Relaxed structures from a DFT study of an O vacancy holding one H in amorphous InGaZnO4 (cooled at 270 K/ps)

They can include metastable forms and reference structures, such as a clean host or a free molecule. Learned potentials proposed many of the starting structures, and made any amorphous part.

A periodic cell (24 Ga, 1 H, 24 In, 95 O and 24 Zn atoms, charge +1), relaxed in r2SCAN:
168
Lattice="12.8965 0 0 0 12.8965 0 0 0 12.8965" pbc="T T T"
O 12.318 7.05 0.019
In 6.284 8.197 0.043
In 0.466 8.862 0.041
In 8.646 0.401 0.093
O 0.507 0.516 0.136
In 12.879 2.542 0.235
O 0.617 4.625 0.166
O 6.199 2.406 0.314
Zn 5.457 4.417 0.416
Ga 3.137 7.402 0.546
In 3.384 11.021 0.547
O 6.858 5.832 0.701
O 10.479 9.44 0.658
Zn 8.621 9.997 0.815
O 5.198 10.106 0.844
Ga 0.129 11.88 0.987
O 9.904 6.039 1.121
In 11.888 5.362 1.259
O 4.758 7.509 1.314
O 8.93 1.957 1.444
Zn 3.368 1.856 1.498
O 4.327 12.871 1.525
In 6.259 11.745 1.603
O 11.564 3.331 1.69
O 4.131 3.928 1.691
In 2.166 4.653 1.677
O 7.417 8.79 1.694
O 1.72 11.292 1.683
O 8.479 11.78 1.659
O 1.494 2.579 1.808
O 1.873 6.733 1.755
In 7.039 2.422 2.164
O 0.04 8.961 2.26
Ga 11.229 9.729 2.348
O 11.804 11.528 2.365
Ga 10.271 2.491 2.588
Zn 6.63 5.91 2.58
Zn 4.923 9.027 2.619
O 6.732 0.533 2.958
Zn 10.06 6.836 2.991
O 11.921 6.12 3.245
Zn 0.658 7.304 3.174
Zn 1.424 10.151 3.173
O 3.139 9.239 3.384
O 10.482 0.819 3.475
O 6.725 3.93 3.464
Zn 7.957 8.478 3.471
O 10.063 8.804 3.452
O 5.434 11.119 3.54
O 3.493 1.959 3.579
O 8.26 6.486 3.585
O 5.098 5.967 3.714
In 8.576 12.604 3.671
In 4.683 0.207 3.845
O 2.178 4.468 3.812
In 1.313 2.293 3.904
In 4.531 3.921 3.877
O 9.677 3.473 4.04
O 0.721 0.141 4.077
Ga 11.825 12.524 4.111
O 8.121 10.608 4.35
O 6.096 8.59 4.406
H 10.905 11.162 4.579
O 12.336 2.954 4.713
Zn 11.69 4.816 4.721
In 8.252 4.83 4.939
O 1.341 7.656 5.018
Ga 6.361 10.378 4.952
Ga 3.022 8.699 5.083
O 0.891 10.419 5.099
O 5.482 1.688 5.239
Ga 5.591 6.926 5.186
O 8.498 0.897 5.414
O 3.386 12.515 5.445
In 10.324 1.988 5.517
In 9.744 9.87 5.502
Ga 1.575 12.161 5.492
In 2.335 5.548 5.569
O 3.844 7.146 5.763
O 11.556 0.288 5.936
O 10.202 5.563 5.851
Zn 3.695 2.029 5.971
O 3.959 4.092 5.979
O 11.473 8.661 5.966
O 1.657 2.183 6.061
O 6.922 6.125 6.124
Ga 0.387 8.906 6.104
Ga 7.046 1.772 6.182
O 0.269 5.042 6.271
O 7.793 3.452 6.525
O 8.906 8.162 6.485
Ga 0.074 3.153 6.58
Ga 10.487 7.22 6.605
O 3.293 9.612 6.638
O 6.102 11.109 6.559
Zn 4.185 11.348 6.877
O 11.114 3.097 7.085
O 9.327 11.179 7.056
O 1.282 12.403 7.283
Ga 7.625 7.41 7.632
Zn 3.832 7.919 7.621
In 11.068 12.074 7.58
Zn 6.844 4.731 7.675
O 2.524 5.631 7.683
Zn 7.529 11.832 7.656
O 6.727 0.902 7.769
O 5.83 7.969 7.776
O 0.699 8.267 7.817
Ga 3.777 4.19 7.932
Zn 1.897 1.262 7.95
O 3.767 2.17 8.007
In 10.124 4.681 8.092
In 0.526 6.177 8.063
O 11.274 6.734 8.242
O 8.395 5.79 8.322
O 0.595 2.778 8.453
O 5.271 4.958 8.635
O 12.271 10.683 8.601
O 4.178 12.398 8.599
Ga 5.184 1.074 8.725
Ga 1.021 11.476 8.865
O 10.646 0.493 9.12
O 7.757 8.562 9.197
In 12.064 8.67 9.311
O 3.8 7.788 9.527
O 7.886 11.889 9.548
Ga 5.821 8.521 9.576
O 2.311 10.43 9.609
O 0.91 0.229 9.745
O 10.62 3.536 9.74
O 3.088 4.108 9.822
In 12.057 1.841 9.881
Ga 1.307 3.812 9.892
O 0.386 5.362 9.962
Ga 3.913 11.247 10
Ga 9.18 0.076 10.151
O 5.383 10.211 10.237
O 5.468 1.646 10.45
In 4.445 5.938 10.458
Zn 2.381 8.636 10.454
O 10.519 9.103 10.645
Ga 8.729 8.545 10.685
O 0.563 8.181 10.809
Zn 4.087 2.976 11.005
Zn 6.926 11.146 11.041
O 8.519 1.592 11.085
O 0.873 2.528 11.122
O 5.904 7.401 11.081
Ga 9.778 3.024 11.278
Zn 6.884 2.897 11.361
O 5.41 4.343 11.428
In 1.923 0.633 11.515
O 3.513 12.09 11.617
Zn 0.857 6.171 11.669
O 9.003 7.041 11.705
O 9.774 12.133 11.721
Zn 10.89 10.632 11.846
O 11.192 2.056 11.901
O 8.48 4.082 11.936
O 7.787 9.597 11.937
O 2.873 6.283 11.985
Zn 5.133 0.789 12.373
O 3.39 1.836 12.398
O 12.709 10.75 12.446
O 6.696 12.479 12.51
Zn 10.522 7.661 12.681
O 2.555 9.06 12.702
Ga 8.495 5.663 12.807

A periodic cell (24 Ga, 1 H, 24 In, 95 O and 24 Zn atoms, charge +1), relaxed in HSE06:
168
Lattice="12.8965 0 0 0 12.8965 0 0 0 12.8965" pbc="T T T"
O 12.328 7.047 0.02
In 6.274 8.211 0.042
In 0.462 8.861 0.026
In 8.629 0.39 0.103
O 0.507 0.516 0.14
In 12.878 2.536 0.238
O 0.609 4.612 0.184
O 6.195 2.427 0.323
Zn 5.449 4.427 0.417
Ga 3.126 7.399 0.532
In 3.384 11.023 0.546
O 6.87 5.813 0.704
O 10.468 9.439 0.668
Zn 8.607 9.99 0.833
O 5.194 10.123 0.861
Ga 0.138 11.88 0.997
O 9.911 6.036 1.11
In 11.878 5.346 1.25
O 4.749 7.52 1.283
O 8.918 1.94 1.448
Zn 3.359 1.86 1.503
O 4.324 12.882 1.539
In 6.24 11.768 1.614
O 11.541 3.319 1.668
O 4.105 3.94 1.684
In 2.145 4.643 1.694
O 1.884 6.713 1.748
O 7.409 8.761 1.69
O 1.733 11.303 1.684
O 8.448 11.778 1.667
O 1.482 2.576 1.831
In 7.038 2.422 2.164
O 0.043 8.959 2.25
Ga 11.236 9.73 2.348
O 11.816 11.524 2.375
Ga 10.263 2.479 2.585
Zn 6.66 5.899 2.583
Zn 4.924 9.012 2.616
O 6.734 0.548 2.958
Zn 10.073 6.832 2.991
O 11.929 6.101 3.223
Zn 0.661 7.295 3.157
Zn 1.438 10.139 3.159
O 10.066 8.804 3.445
O 3.149 9.232 3.395
O 10.472 0.806 3.471
O 6.704 3.919 3.456
Zn 7.962 8.466 3.469
O 3.504 1.978 3.6
O 8.277 6.468 3.591
O 5.454 11.145 3.551
O 5.113 5.982 3.701
In 8.562 12.611 3.674
O 2.186 4.479 3.822
In 4.682 0.214 3.856
In 1.319 2.286 3.92
In 4.513 3.96 3.852
O 9.66 3.451 4.036
O 0.713 0.143 4.105
Ga 11.821 12.529 4.121
O 6.108 8.597 4.405
O 8.139 10.623 4.361
H 10.929 11.14 4.587
O 12.341 2.952 4.709
Zn 11.696 4.819 4.728
In 8.251 4.823 4.943
Ga 6.377 10.385 4.947
O 1.343 7.648 5.013
Ga 3.014 8.693 5.088
O 0.906 10.398 5.099
Ga 5.593 6.932 5.177
O 5.485 1.627 5.269
O 8.503 0.902 5.41
O 3.382 12.484 5.423
In 10.321 1.989 5.511
In 9.748 9.873 5.511
Ga 1.58 12.137 5.493
In 2.341 5.543 5.579
O 10.195 5.572 5.829
O 3.847 7.144 5.764
O 11.528 0.287 5.942
Zn 3.711 2.065 5.959
O 3.98 4.106 5.967
O 11.465 8.651 5.954
O 1.66 2.212 6.064
O 6.925 6.139 6.114
Ga 0.374 8.89 6.089
Ga 7.05 1.759 6.189
O 0.265 5.046 6.269
O 7.759 3.455 6.505
O 8.913 8.171 6.496
Ga 0.065 3.163 6.576
Ga 10.481 7.214 6.601
O 3.305 9.614 6.629
O 6.119 11.092 6.561
Zn 4.204 11.357 6.867
O 11.099 3.124 7.057
O 9.345 11.174 7.063
O 1.291 12.406 7.279
Ga 7.636 7.417 7.638
Zn 3.87 7.96 7.614
In 11.065 12.08 7.591
Zn 6.833 4.75 7.66
O 2.496 5.588 7.674
Zn 7.538 11.824 7.671
O 6.738 0.905 7.785
O 5.85 7.975 7.795
O 0.667 8.251 7.806
Zn 1.893 1.273 7.931
Ga 3.775 4.186 7.934
O 3.774 2.172 7.998
In 10.131 4.69 8.098
In 0.518 6.171 8.06
O 11.27 6.718 8.229
O 8.403 5.786 8.299
O 0.573 2.771 8.452
O 5.261 4.959 8.636
O 12.281 10.692 8.591
O 4.198 12.396 8.608
Ga 5.189 1.078 8.726
Ga 1.029 11.487 8.861
O 10.663 0.48 9.143
O 7.764 8.547 9.216
In 12.068 8.686 9.307
O 3.801 7.782 9.517
Ga 5.834 8.523 9.59
O 2.315 10.433 9.599
O 7.907 11.89 9.563
O 0.926 0.23 9.749
O 10.606 3.52 9.721
O 3.078 4.097 9.816
In 12.06 1.842 9.889
Ga 1.302 3.804 9.882
O 0.389 5.356 9.95
Ga 3.911 11.249 10.003
Ga 9.193 0.077 10.172
O 5.381 10.212 10.241
O 5.468 1.658 10.447
In 4.442 5.944 10.449
Zn 2.377 8.632 10.44
O 10.522 9.119 10.626
Ga 8.742 8.547 10.695
O 0.553 8.195 10.798
Zn 4.084 2.982 11.007
Zn 6.93 11.146 11.045
O 8.526 1.587 11.102
O 0.872 2.527 11.12
O 5.889 7.409 11.093
Ga 9.777 3.019 11.266
Zn 6.882 2.913 11.367
O 5.39 4.359 11.429
In 1.915 0.632 11.521
O 3.486 12.076 11.621
Zn 0.849 6.163 11.663
O 9.018 7.043 11.705
O 9.778 12.144 11.747
O 11.206 2.079 11.885
O 8.491 4.09 11.916
O 7.787 9.592 11.942
Zn 10.884 10.629 11.857
O 2.86 6.312 11.953
Zn 5.137 0.81 12.374
O 3.383 1.827 12.392
O 12.699 10.743 12.472
O 6.688 12.485 12.521
Zn 10.523 7.653 12.708
O 2.538 9.063 12.719
Ga 8.496 5.665 12.795

A periodic cell (24 Ga, 1 H, 24 In, 95 O and 24 Zn atoms, charge -1), relaxed in r2SCAN:
168
Lattice="12.8965 0 0 0 12.8965 0 0 0 12.8965" pbc="T T T"
In 8.639 0.374 0.095
O 0.505 0.483 0.058
O 0.669 4.578 0.132
Ga 8.481 5.489 0.056
O 2.558 9.078 0.116
In -0.001 2.502 0.195
O 6.239 2.376 0.299
Zn 5.456 4.357 0.459
Ga 3.164 7.39 0.623
In 3.374 11.042 0.581
O 10.422 9.453 0.753
O 5.221 10.164 0.878
Ga 0.147 11.861 0.97
O 9.993 5.931 1.085
Zn 8.567 9.83 1.133
O 7.118 5.067 1.191
In 11.97 5.328 1.231
O 4.895 7.403 1.204
O 8.96 2.008 1.33
Zn 3.388 1.812 1.527
O 4.327 12.89 1.522
In 6.267 11.855 1.62
O 11.616 3.282 1.667
O 4.111 3.843 1.684
In 2.165 4.59 1.676
O 1.749 11.413 1.748
O 8.445 11.737 1.658
O 1.513 2.509 1.801
O 1.942 6.653 1.82
O 7.257 8.566 1.885
In 7.126 2.591 2.146
O 0.111 8.949 2.208
O 11.79 11.53 2.286
Zn 6.673 6.545 2.374
Ga 11.301 9.712 2.403
Ga 10.3 2.425 2.523
Zn 5.12 9.092 2.682
O 6.783 0.621 2.942
Zn 10.069 6.762 2.963
Zn 1.54 10.056 3.068
O 11.976 6.067 3.197
Zn 0.656 7.3 3.156
O 10.135 8.659 3.293
O 3.269 9.168 3.342
O 10.452 0.774 3.446
O 5.514 11.129 3.547
O 5.25 5.982 3.582
O 8.267 6.548 3.63
O 3.535 1.95 3.661
In 8.575 12.523 3.725
O 6.627 3.563 3.842
In 4.539 4.001 3.828
O 2.242 4.425 3.804
Zn 8.242 8.656 3.795
In 4.742 0.204 3.886
In 1.311 2.223 3.89
O 9.598 3.411 3.921
O 0.692 0.1 4.07
Ga 11.791 12.44 4.119
O 8.168 10.59 4.355
O 6.158 8.619 4.512
O 12.329 2.952 4.635
H 11.106 11.105 4.641
Zn 11.674 4.814 4.686
In 8.157 4.786 4.81
O 1.429 7.583 4.988
Ga 6.465 10.426 5.007
Ga 5.632 6.916 5.081
Ga 3.05 8.718 5.07
O 1.093 10.259 5.069
O 3.396 12.325 5.321
In 10.284 2.005 5.44
Ga 1.599 12.06 5.4
O 8.493 0.859 5.456
O 5.426 1.382 5.507
In 2.317 5.55 5.541
O 10.1 5.535 5.702
O 3.898 7.099 5.697
O 11.569 8.481 5.762
O 11.587 0.42 5.924
Zn 3.698 2.128 5.921
O 1.667 2.239 6.028
O 4.011 4.131 5.97
O 6.843 6.013 6.109
Ga 0.392 8.8 6.066
Ga 7.058 1.78 6.171
O 0.253 5.033 6.185
Ga 10.496 7.207 6.407
Ga 0.046 3.153 6.51
O 7.85 3.43 6.522
O 6.115 11.149 6.609
O 8.85 8.068 6.655
O 3.43 9.544 6.651
Zn 4.19 11.354 6.852
O 11.098 3.109 6.994
O 9.179 11.346 7.137
O 1.364 12.449 7.173
In 11.048 12.119 7.442
Ga 7.552 7.096 7.544
Zn 3.998 7.814 7.518
Zn 6.785 4.524 7.689
O 2.449 5.588 7.659
Zn 7.44 12.088 7.671
O 5.953 7.965 7.832
O 0.738 8.237 7.843
O 6.79 1.071 7.892
Zn 1.895 1.31 7.883
Ga 3.749 4.224 7.931
O 3.74 2.225 8.011
In 10.072 4.646 7.988
In 0.413 6.137 8.017
O 11.21 6.51 8.051
In 9.387 9.548 8.09
O 0.58 2.832 8.404
O 8.284 5.628 8.414
O 12.304 10.798 8.494
O 5.249 4.993 8.627
O 4.238 12.423 8.605
Ga 5.16 1.147 8.723
Ga 1.03 11.566 8.75
O 10.672 0.48 9.088
In 11.8 8.767 9.265
O 3.768 7.777 9.411
O 7.844 8.663 9.358
O 2.317 10.482 9.446
Zn 2.034 8.559 9.548
O 0.984 0.303 9.65
O 10.603 3.499 9.648
Ga 5.832 8.569 9.569
O 7.95 11.822 9.565
In 12.064 1.856 9.817
O 3.08 4.162 9.846
Ga 1.301 3.832 9.861
O 0.384 5.381 9.957
Ga 3.895 11.241 9.978
Ga 9.237 0.059 10.146
O 5.39 10.235 10.25
O 5.455 1.73 10.449
In 4.385 6 10.486
O 0.48 8.273 10.629
Zn 4.078 3.043 11.043
Ga 8.63 8.522 10.978
O 10.456 8.865 11.049
O 8.526 1.565 11.062
O 0.886 2.531 11.079
O 5.867 7.472 11.061
Zn 6.92 11.215 11.055
Ga 9.774 3.004 11.194
Zn 6.893 2.927 11.356
In 1.94 0.638 11.466
O 5.391 4.433 11.476
Zn 0.889 6.178 11.643
O 3.465 12.043 11.603
O 8.489 4.147 11.735
O 9.824 12.152 11.73
O 11.21 2.087 11.841
O 2.852 6.322 12.015
Zn 10.807 10.584 12.031
O 7.74 9.742 12.106
O 8.556 7.164 12.2
Zn 5.147 0.852 12.375
O 3.39 1.837 12.385
O 12.703 10.735 12.429
O 6.671 12.521 12.498
Zn 10.477 7.647 12.788
In 0.512 8.847 12.759
O 12.348 7.035 12.857
In 6.202 8.45 12.86

A periodic cell (24 Ga, 1 H, 24 In, 95 O and 24 Zn atoms, charge -1), relaxed in HSE06:
168
Lattice="12.8965 0 0 0 12.8965 0 0 0 12.8965" pbc="T T T"
In 8.617 0.359 0.095
O 0.525 0.487 0.116
O 0.651 4.576 0.147
Ga 8.511 5.53 0.069
O 2.555 9.09 0.126
In -0.001 2.502 0.229
O 6.238 2.398 0.306
Zn 5.441 4.349 0.455
Ga 3.173 7.395 0.585
In 3.357 11.057 0.584
O 10.428 9.475 0.797
O 5.197 10.199 0.872
Ga 0.163 11.866 1.044
O 7.073 5.153 1.099
Zn 8.568 9.864 1.105
In 11.938 5.337 1.204
O 9.98 5.95 1.164
O 4.893 7.45 1.188
O 8.951 1.98 1.313
O 4.323 0.012 1.548
Zn 3.368 1.828 1.525
In 6.251 11.865 1.631
O 11.58 3.285 1.658
O 4.067 3.842 1.664
In 2.132 4.594 1.7
O 8.423 11.755 1.655
O 1.49 2.521 1.833
O 1.994 6.646 1.791
O 7.242 8.628 1.842
O 1.776 11.43 1.791
In 7.132 2.541 2.149
O 0.134 8.954 2.216
Zn 6.57 6.545 2.327
Ga 11.313 9.67 2.444
O 11.816 11.496 2.361
Ga 10.287 2.396 2.511
Zn 5.094 9.117 2.679
O 6.788 0.609 2.954
O 12.116 6.051 3.128
Zn 0.732 7.303 3.129
Zn 1.545 10.061 3.099
Zn 10.078 6.668 3.164
O 10.164 8.604 3.336
O 10.444 0.752 3.448
O 3.261 9.163 3.373
O 5.508 11.142 3.546
O 5.151 5.988 3.563
O 8.124 6.558 3.568
O 3.507 1.951 3.674
O 6.572 3.61 3.741
Zn 8.23 8.64 3.694
In 8.573 12.511 3.722
In 4.498 4 3.805
O 2.232 4.438 3.818
In 4.715 0.202 3.875
In 1.304 2.22 3.916
O 9.466 3.306 3.883
O 0.683 0.109 4.123
Ga 11.785 12.461 4.169
O 8.169 10.577 4.323
O 6.122 8.622 4.494
O 12.308 2.93 4.63
Zn 11.829 4.827 4.621
In 8.117 4.78 4.717
H 11.121 11.138 4.75
Ga 5.62 6.908 5.037
O 1.438 7.586 5.009
Ga 6.474 10.413 4.983
Ga 3.06 8.704 5.095
O 1.108 10.263 5.106
O 10.158 5.734 5.17
O 3.396 12.338 5.335
In 10.227 2.028 5.434
Ga 1.607 12.059 5.428
O 8.491 0.805 5.474
O 5.425 1.387 5.459
In 2.342 5.543 5.56
O 3.911 7.097 5.732
Zn 3.701 2.129 5.915
O 11.561 8.549 5.868
O 11.548 0.486 5.972
O 1.641 2.266 6.042
O 4.016 4.121 5.967
Ga 7.048 1.743 6.146
O 6.827 5.998 6.068
Ga 0.401 8.798 6.082
O 0.277 5.016 6.162
Ga 10.522 7.152 6.283
O 7.806 3.418 6.421
Ga 12.894 3.153 6.512
O 8.883 7.987 6.649
O 6.142 11.139 6.583
O 3.463 9.554 6.652
Zn 4.224 11.366 6.848
O 11.014 3.235 6.92
O 9.218 11.271 7.23
O 1.366 12.468 7.195
Ga 7.565 7.036 7.491
Zn 4.079 7.867 7.526
In 11.037 12.141 7.456
Zn 6.738 4.49 7.607
O 2.405 5.525 7.66
Zn 7.456 12.052 7.678
O 6.773 1.062 7.863
Zn 1.87 1.34 7.872
Ga 3.723 4.2 7.939
O 11.176 6.338 7.868
O 6.021 7.942 7.873
O 0.739 8.208 7.855
O 3.737 2.2 8.002
In 0.389 6.125 7.991
In 9.49 9.43 8.045
In 10.062 4.588 8.162
O 0.506 2.805 8.413
O 8.263 5.556 8.364
O 12.31 10.852 8.519
O 5.237 4.951 8.616
O 4.272 12.399 8.626
Ga 5.165 1.134 8.729
Ga 1.049 11.586 8.767
O 10.662 0.484 9.11
In 11.854 8.854 9.311
O 3.777 7.743 9.399
O 7.915 8.712 9.378
O 2.326 10.479 9.431
Zn 2.059 8.545 9.542
Ga 5.946 8.573 9.593
O 7.89 11.91 9.587
O 0.98 0.298 9.697
O 10.636 3.439 9.735
Ga 1.259 3.823 9.849
O 3.041 4.131 9.835
In 12.08 1.786 9.893
O 0.362 5.387 9.937
Ga 3.9 11.221 9.989
Ga 9.219 0.077 10.158
O 5.394 10.211 10.267
O 5.461 1.74 10.443
In 4.403 6.004 10.464
O 0.505 8.319 10.644
Zn 4.069 3.041 11.023
Ga 8.704 8.571 10.991
O 8.522 1.575 11.09
O 0.87 2.533 11.096
O 5.894 7.476 11.075
O 10.506 8.972 11.074
Zn 6.912 11.224 11.062
Ga 9.793 2.966 11.285
Zn 6.902 2.97 11.367
In 1.93 0.631 11.503
O 5.37 4.434 11.462
Zn 0.891 6.173 11.634
O 3.431 12.02 11.604
O 9.801 12.16 11.736
O 8.538 4.153 11.776
O 11.222 2.028 11.896
O 2.86 6.349 11.971
O 8.712 7.14 12.111
O 7.742 9.741 12.101
Zn 10.84 10.639 12.09
Zn 5.161 0.883 12.367
O 3.389 1.824 12.376
O 12.727 10.756 12.495
O 6.654 12.524 12.517
O 12.366 7.051 12.846
Zn 10.506 7.675 12.831
In 6.172 8.508 12.848
In 0.521 8.862 12.767

A periodic cell (24 Ga, 24 In, 96 O and 24 Zn atoms), relaxed in r2SCAN:
168
Lattice="12.8965 0 0 0 12.8965 0 0 0 12.8965" pbc="T T T"
In 6.194 8.295 0.049
In 8.774 0.24 0.111
O 0.608 0.541 0.057
O 0.65 4.569 0.118
O 12.431 6.97 0.082
In 0.206 8.947 0.115
O 10.622 9.268 0.083
In 0.012 2.513 0.16
O 6.207 2.373 0.36
Zn 5.562 4.387 0.458
In 3.42 11.028 0.526
Ga 3.037 7.441 0.582
O 6.919 5.783 0.686
O 5.238 10.123 0.81
Ga 0.167 11.895 0.846
O 9.932 5.901 1.052
Zn 8.928 9.649 1.075
O 8.953 1.926 1.319
In 11.959 5.278 1.298
O 4.691 7.544 1.31
Zn 3.409 1.849 1.493
O 4.428 12.861 1.496
O 11.587 3.263 1.615
O 4.149 3.925 1.642
In 2.198 4.645 1.621
O 1.742 11.3 1.615
O 8.605 11.569 1.65
In 6.415 11.655 1.656
O 1.533 2.574 1.784
O 1.844 6.706 1.812
O 7.33 8.524 1.818
In 7.085 2.236 2.206
O 11.845 11.695 2.167
Zn 6.757 6.558 2.432
O 12.862 9.07 2.41
Ga 10.245 2.498 2.506
O 9.96 8.836 2.727
Zn 4.958 9.044 2.679
Zn 10.096 6.888 2.864
O 6.908 0.348 3.037
Ga 11.315 10.028 3.012
Zn 1.501 10.169 3.12
O 11.9 6.107 3.229
Zn 0.598 7.342 3.18
O 3.148 9.202 3.382
O 10.481 0.915 3.455
O 5.41 11.026 3.516
O 3.596 1.945 3.578
O 5.381 5.945 3.643
O 6.72 3.596 3.653
O 8.363 6.605 3.663
Zn 8.163 8.665 3.683
In 4.733 0.134 3.821
In 4.597 3.986 3.778
O 2.299 4.451 3.77
In 8.86 12.263 3.837
In 1.374 2.305 3.869
O 0.81 0.158 4.017
O 9.702 3.545 3.953
Ga 11.891 12.66 3.98
O 8.06 10.448 4.409
O 10.801 11.194 4.381
O 6.025 8.577 4.475
O 12.386 3.017 4.64
Zn 11.593 4.845 4.742
In 8.178 4.83 4.816
O 1.402 7.598 4.987
Ga 6.347 10.355 4.992
Ga 3.046 8.671 5.091
O 0.923 10.366 5.054
Ga 5.627 6.902 5.17
O 5.468 1.397 5.382
In 10.297 2.036 5.444
Ga 1.59 12.102 5.424
O 3.396 12.354 5.353
O 8.545 0.813 5.478
In 2.345 5.535 5.524
O 11.495 8.434 5.512
O 3.877 7.079 5.714
O 11.688 0.47 5.854
Zn 3.74 2.088 5.901
O 10.095 5.613 5.884
O 1.706 2.22 6.014
O 4.033 4.105 5.953
Ga 0.3 8.825 5.959
Ga 7.078 1.779 6.093
O 0.294 5.048 6.23
O 6.938 6.102 6.158
O 7.814 3.44 6.441
Ga 0.071 3.154 6.5
Ga 10.446 7.339 6.484
O 6.111 11.104 6.61
O 3.362 9.522 6.669
Zn 4.171 11.303 6.851
O 11.108 3.173 6.981
O 8.905 8.225 7.006
O 9.236 11.392 7.096
O 1.306 12.393 7.214
In 11.139 12.098 7.302
Zn 7.46 12.206 7.468
Zn 3.782 7.772 7.637
Zn 6.83 4.548 7.675
O 2.559 5.683 7.657
Ga 7.526 7.159 7.712
O 0.666 8.274 7.704
O 6.776 1.086 7.839
Zn 1.892 1.267 7.862
Ga 3.787 4.205 7.911
O 5.804 7.874 7.893
O 3.755 2.185 7.982
In 10.128 4.733 8.04
In 0.514 6.188 7.997
O 11.273 6.772 8.15
O 0.588 2.785 8.381
In 8.879 9.884 8.363
O 12.25 10.685 8.436
O 8.301 5.626 8.463
O 5.283 4.937 8.638
O 4.222 12.39 8.573
Ga 5.156 1.111 8.715
Ga 1.007 11.459 8.787
O 10.668 0.426 8.987
In 12.065 8.659 9.197
O 7.666 8.543 9.392
O 7.959 11.657 9.474
O 3.722 7.79 9.593
Ga 5.663 8.483 9.649
O 2.301 10.428 9.573
O 0.919 0.217 9.665
O 10.621 3.5 9.658
In 12.059 1.793 9.793
Ga 1.294 3.818 9.831
O 3.086 4.111 9.811
O 0.411 5.392 9.914
Ga 9.204 0.029 10.038
O 10.213 9.334 10.031
Ga 3.912 11.242 9.969
O 5.377 10.203 10.297
O 5.453 1.612 10.461
In 4.403 5.9 10.516
Zn 2.284 8.681 10.56
O 0.415 8.226 10.792
Ga 8.714 8.437 10.892
O 8.516 1.497 10.985
O 0.883 2.514 11.036
Zn 4.082 2.966 11.022
O 5.872 7.369 11.13
Zn 6.967 11.082 11.121
Ga 9.768 2.935 11.177
In 1.968 0.633 11.418
Zn 6.88 2.803 11.372
O 5.402 4.315 11.455
O 9.165 6.826 11.542
Zn 10.935 10.614 11.643
O 3.531 12.074 11.587
O 9.807 12.096 11.586
Zn 0.852 6.175 11.653
O 11.207 2.001 11.813
O 8.465 3.979 11.859
O 2.837 6.288 12.021
O 7.816 9.521 12.09
O 12.784 10.834 12.241
Zn 5.168 0.753 12.447
O 3.404 1.808 12.39
O 6.775 12.443 12.531
Ga 8.504 5.55 12.739
Zn 10.583 7.404 12.713
O 2.4 9.057 12.714
